Relaxed surfaces of TaCu3Te4 (P-43m)

Miller indices refer to the conventional cell with roughly a = 5.9 Å. A slab's termination, or an adsorbate's site, needn't be the most stable one. Unless it was free, the lattice is the bulk crystal's, which may come from another functional.

A (110) slab (9 Cu, 3 Ta and 12 Te atoms), relaxed in r2SCAN+rVV10:
24
Lattice="5.8145 0 0 0 8.2229 0 0 0 27.4346" pbc="T T F"
Te 1.507 8.217 7.284
Cu 0.144 1.98 7.792
Te 4.323 6.075 9.433
Cu 2.895 0.004 9.471
Ta 5.81 8.214 9.496
Te 4.248 2.213 9.565
Te 1.507 4.129 11.543
Cu 5.805 2.048 11.617
Cu 5.745 6.178 11.586
Te 1.523 8.211 11.666
Te 4.298 1.949 13.717
Cu 2.895 4.116 13.717
Ta 5.81 4.125 13.717
Te 4.286 6.284 13.717
Cu 5.805 2.048 15.818
Cu 5.745 6.178 15.849
Te 1.523 8.211 15.769
Te 1.507 4.129 15.892
Te 4.248 2.213 17.87
Ta 5.81 8.214 17.939
Cu 2.895 0.004 17.963
Te 4.323 6.075 18.002
Cu 0.144 1.98 19.643
Te 1.507 8.217 20.15

A (110) slab (15 Cu, 5 Ta and 20 Te atoms), relaxed in r2SCAN+rVV10 with the first 12 atoms held:
40
Lattice="5.8145 0 0 0 8.2229 0 0 0 35.6575" pbc="T T F"
Te 1.524 0 15.673
Cu 0 2.056 15.773
Cu 0 6.167 15.773
Te 1.524 4.111 15.873
Ta 0 0 17.829
Cu 2.907 0 17.829
Te 4.29 2.156 17.829
Te 4.29 6.067 17.829
Te 1.524 4.111 19.784
Cu 0 2.056 19.885
Cu 0 6.167 19.885
Te 1.524 0 19.985
Te 1.528 8.205 7.232
Cu 0.164 1.969 7.736
Te 4.345 6.066 9.384
Ta 0.018 8.205 9.445
Cu 2.918 8.22 9.421
Te 4.272 2.206 9.512
Te 1.535 4.122 11.504
Cu 5.769 6.168 11.535
Cu 0.013 2.044 11.565
Te 1.543 8.204 11.614
Te 4.318 1.949 13.664
Ta 0.025 4.115 13.677
Cu 2.914 4.111 13.689
Te 4.312 6.273 13.668
Te 4.318 1.949 21.993
Ta 0.025 4.115 21.98
Cu 2.914 4.111 21.969
Te 4.312 6.273 21.99
Te 1.543 8.204 24.044
Cu 0.013 2.044 24.092
Cu 5.769 6.168 24.122
Te 1.535 4.122 24.154
Te 4.272 2.206 26.146
Ta 0.018 8.205 26.213
Cu 2.918 8.22 26.237
Te 4.345 6.066 26.273
Cu 0.164 1.969 27.922
Te 1.528 8.205 28.425
